Relaxed crystal structures

CsNi2As2 (C2/m), relaxed in r2SCAN:
{"group": "C2/m", "cell": {"a": 5.354, "b": 6.364, "c": 7.148, "beta": 107.57}, "sites": [["Cs", "2a", 0, 0, 0], ["Ni", "4h", 0, 0.2042, 0.5], ["As", "4i", 0.3625, 0, 0.6378]]}

Ca3Ni2As3 (Cmcm), relaxed in r2SCAN:
{"group": "Cmcm", "cell": {"a": 4.144, "b": 10.793, "c": 14.066}, "sites": [["Ca", "4c", 0, 0.1439, 0.25], ["Ca", "8f", 0, 0.4209, 0.1062], ["Ni", "8f", 0, 0.2804, 0.5952], ["As", "4c", 0, 0.8383, 0.25], ["As", "8f", 0, 0.1413, 0.0433]]}

Ni7GaAs2 (I4/mmm), relaxed in r2SCAN:
{"group": "I4/mmm", "cell": {"a": 3.63, "c": 18.693}, "sites": [["Ni", "2a", 0, 0, 0], ["Ni", "4d", 0, 0.5, 0.25], ["Ni", "8g", 0, 0.5, 0.0919], ["Ga", "2b", 0, 0, 0.5], ["As", "4e", 0, 0, 0.1696]]}

CaNiAs2 (Cmcm), relaxed in r2SCAN:
{"group": "Cmcm", "cell": {"a": 4.216, "b": 15.93, "c": 4.452}, "sites": [["Ca", "4c", 0, 0.1057, 0.25], ["Ni", "4c", 0, 0.3148, 0.25], ["As", "4c", 0, 0.4601, 0.25], ["As", "4c", 0, 0.7461, 0.25]]}
